Relaxed surfaces of RbNbB2O6 (Pna21)

Miller indices refer to the conventional cell with roughly a = 7.9 Å, b = 7.5 Å, c = 9.5 Å. A slab's termination, or an adsorbate's site, needn't be the most stable one. Unless it was free, the lattice is the bulk crystal's, which may come from another functional.

A (100) slab (16 B, 8 Nb, 48 O and 8 Rb atoms), relaxed in r2SCAN with the first 42 atoms held:
80
Lattice="7.4045 0 0 0 9.4958 0 0 0 32.5565" pbc="T T F"
Rb 1.921 0.88 12.181
Rb 5.483 5.628 12.529
O 2.249 4.647 12.836
O 6.792 1.414 13.63
O 6.966 8.078 13.551
Nb 5.503 9.387 13.634
O 4.143 1.335 14.14
B 0.594 7.359 14.069
O 1.832 8.013 14.117
O 4.176 8.038 14.112
B 6.742 2.637 14.204
B 3.04 7.385 14.43
O 0.474 3.29 14.521
O 5.534 3.266 14.516
O 0.441 6.083 14.493
B 4.296 2.611 14.564
Nb 1.801 4.64 14.999
O 3.089 6.162 15.003
O 3.263 3.33 15.082
O 5.951 9.395 15.797
Rb 1.781 0.88 16.104
Rb 5.624 5.628 16.452
O 1.453 4.647 16.76
O 4.141 8.078 17.475
O 4.315 1.414 17.554
Nb 5.603 9.387 17.558
B 3.108 7.359 17.992
O 1.87 8.013 18.04
O 6.931 8.038 18.035
O 6.964 1.335 18.063
B 4.365 2.637 18.127
O 3.229 3.29 18.445
O 5.573 3.266 18.439
O 3.261 6.083 18.417
B 0.663 7.385 18.353
B 6.81 2.611 18.488
Nb 1.901 4.64 18.922
O 0.613 6.162 18.926
O 0.439 3.33 19.005
O 5.155 9.395 19.72
Rb 1.921 0.88 20.027
Rb 5.483 5.628 20.376
O 6.164 9.326 8.007
Rb 1.645 0.687 8.349
O 4.296 1.401 9.595
O 4.08 8.057 9.567
Nb 5.598 9.329 9.648
B 3.062 7.323 10.055
O 1.806 7.958 10.106
O 6.955 1.319 10.203
B 4.329 2.596 10.215
O 3.153 3.29 10.392
B 0.6 7.325 10.428
O 6.875 8.033 10.384
O 3.176 6.03 10.475
B 6.758 2.576 10.631
O 5.496 3.169 10.719
O 0.58 6.012 10.795
O 0.435 3.349 11.01
Nb 1.917 4.61 11.103
O 5.096 9.427 11.904
O 2.308 4.679 20.652
O 6.97 8.097 21.547
Nb 5.488 9.358 21.454
O 6.825 1.264 21.762
O 1.909 7.917 21.838
B 0.646 7.324 21.925
O 4.229 1.282 22.081
B 6.805 2.577 22.129
O 0.529 3.285 22.173
O 4.251 8.038 22.164
B 3.075 7.344 22.341
O 0.449 6.067 22.353
B 4.343 2.575 22.502
O 5.599 3.21 22.451
Nb 1.807 4.581 22.909
O 3.324 3.309 22.99
O 3.109 6.149 22.962
Rb 5.76 5.435 24.207
O 1.24 4.578 24.55

A (100) slab (16 B, 8 Nb, 48 O and 8 Rb atoms), relaxed in r2SCAN with the first 42 atoms held:
80
Lattice="7.4045 0 0 0 9.4958 0 0 0 32.5565" pbc="T T F"
Rb 1.781 0.88 12.181
Rb 5.624 5.628 12.529
O 1.453 4.647 12.836
O 4.315 1.414 13.63
O 4.141 8.078 13.551
Nb 5.603 9.387 13.634
O 6.964 1.335 14.14
B 3.108 7.359 14.069
O 1.87 8.013 14.117
O 6.931 8.038 14.112
B 4.365 2.637 14.204
B 0.663 7.385 14.43
O 3.229 3.29 14.521
O 5.573 3.266 14.516
O 3.261 6.083 14.493
B 6.81 2.611 14.564
Nb 1.901 4.64 14.999
O 0.613 6.162 15.003
O 0.439 3.33 15.082
O 5.155 9.395 15.797
Rb 1.921 0.88 16.104
Rb 5.483 5.628 16.452
O 2.249 4.647 16.76
O 6.966 8.078 17.475
O 6.792 1.414 17.554
Nb 5.503 9.387 17.558
B 0.594 7.359 17.992
O 1.832 8.013 18.04
O 4.176 8.038 18.035
O 4.143 1.335 18.063
B 6.742 2.637 18.127
O 0.474 3.29 18.445
O 5.534 3.266 18.439
O 0.441 6.083 18.417
B 3.04 7.385 18.353
B 4.296 2.611 18.488
Nb 1.801 4.64 18.922
O 3.089 6.162 18.926
O 3.263 3.33 19.005
O 5.951 9.395 19.72
Rb 1.781 0.88 20.027
Rb 5.624 5.628 20.376
O 5.136 8.983 8.019
Rb 5.498 5.926 8.647
O 6.722 1.425 9.561
O 7.045 8.061 9.747
Nb 5.504 9.335 9.671
B 6.655 2.627 10.13
O 4.129 1.247 10.175
B 0.673 7.352 10.212
O 5.438 3.262 10.436
O 0.508 5.998 10.43
O 4.279 7.903 10.404
O 1.903 7.957 10.438
B 4.233 2.537 10.493
O 0.381 3.334 10.456
B 3.107 7.271 10.502
O 3.12 5.893 10.634
O 3.138 3.25 10.932
Nb 1.726 4.554 11.086
O 5.998 9.43 11.909
O 1.406 4.682 20.647
Nb 5.679 9.301 21.47
O 4.267 7.998 21.625
O 4.284 1.145 21.923
O 6.896 1.25 22.126
B 4.297 2.523 22.055
O 5.501 3.209 22.118
B 3.172 7.285 22.064
O 1.967 8.01 22.121
O 7.023 8.081 22.101
O 3.126 3.155 22.152
B 6.732 2.604 22.345
O 3.275 5.995 22.382
B 0.75 7.375 22.427
O 0.359 3.313 22.809
Nb 1.9 4.587 22.885
O 0.683 6.173 22.995
Rb 1.907 1.178 23.909
O 2.269 4.235 24.538
